Relaxed point defects in K3SbTe3 (P213)

Each is one defect in a periodic cell, named by the atoms that it adds and removes. Nearby atoms may have rearranged, and its site needn't be the most stable one. Unless it was free, the lattice is the bulk crystal's, which may come from another functional.

One K vacancy (K35Sb12Te36, net moment 0.9 μB), relaxed in r2SCAN+rVV10:
83
Lattice="-10.3035 0 10.3035 20.6069 -10.3035 -10.3035 20.6069 10.3035 0" pbc="T T T"
Te 30.904 -2.852 -9.129
Te 34.885 -0.01 -7.977
Te 27.03 -5.114 -7.474
K 17.252 -8.515 -6.939
Te 20.611 -7.968 -6.341
Te 30.9 2.327 -6.328
K 19.795 -4.39 -5.969
Sb 31.239 -0.323 -5.476
Te 13.123 -3.991 -5.156
Te 23.437 -3.88 -5.114
Te 28.585 -1.169 -5.144
Sb 15.779 -4.828 -4.828
K 25.006 -0.73 -4.337
Te 15.451 -7.484 -3.991
Te 25.758 2.832 -3.978
K 12.092 -6.939 -3.354
K 22.397 3.36 -3.373
K 18.765 1.877 -3.267
K 29.039 1.89 -3.267
Te 21.782 -0.007 -2.852
Te 11.487 0.019 -2.833
Te 32.085 0.006 -2.826
Te 19.446 -5.146 -2.353
Te 9.131 -5.135 -2.336
K 12.187 -3.269 -1.872
K 22.497 7.036 -1.871
K 22.484 -3.267 -1.842
K 8.523 -1.78 -1.78
K 18.811 -1.796 -1.796
Te 15.461 -2.353 -1.161
Te 5.168 -2.336 -1.173
Te 25.767 -2.325 -1.169
K 16.217 -5.969 -0.812
K 26.563 4.374 -0.78
K 16.27 4.399 -0.73
Sb 4.814 0.314 -0.293
Sb 15.105 0.297 -0.325
Sb 25.434 0.329 -0.323
Te 12.629 3.96 -0.058
Te 12.639 -6.341 0.004
Te 7.471 1.183 0.019
Te 17.755 1.175 -0.007
Te 28.085 1.175 0.006
Te 22.934 3.975 -0.01
Sb 10.01 -5.49 0.314
Sb 9.979 4.802 0.297
Sb 20.284 4.827 0.329
K 11.08 0.777 0.777
K 21.392 0.785 0.785
K 0.856 0.856 0.856
Te 10.323 -2.833 1.183
Te 20.613 7.478 1.175
K 13.665 -3.525 1.825
K 3.364 -3.354 1.788
K 13.663 6.931 1.79
K 7.034 -1.872 1.884
K 17.34 -1.842 1.877
K 17.34 8.433 1.89
Te 14.264 -0.058 2.325
Te 3.963 0.004 2.336
Te 6.313 -5.156 2.82
Te 16.628 5.151 2.832
K 13.557 3.253 3.253
K 23.876 3.269 3.269
K 6.779 1.825 3.361
K 17.234 1.79 3.36
Te 10.246 2.325 3.96
K 9.574 5.967 4.399
K 19.827 5.956 4.374
Sb 0.314 -0.293 4.814
Sb 10.601 -0.325 4.802
Te -2.336 -1.173 5.168
Te 7.951 -1.161 5.157
Te 13.136 6.325 5.151
Sb 5.366 5.366 5.366
Sb 15.789 5.485 5.485
K 4.334 -0.812 5.913
K 14.677 9.523 5.956
Te 5.189 2.83 6.423
K 1.825 3.361 6.779
K -1.872 1.884 7.034
Te 9.135 5.16 7.978
K 8.526 8.526 8.526
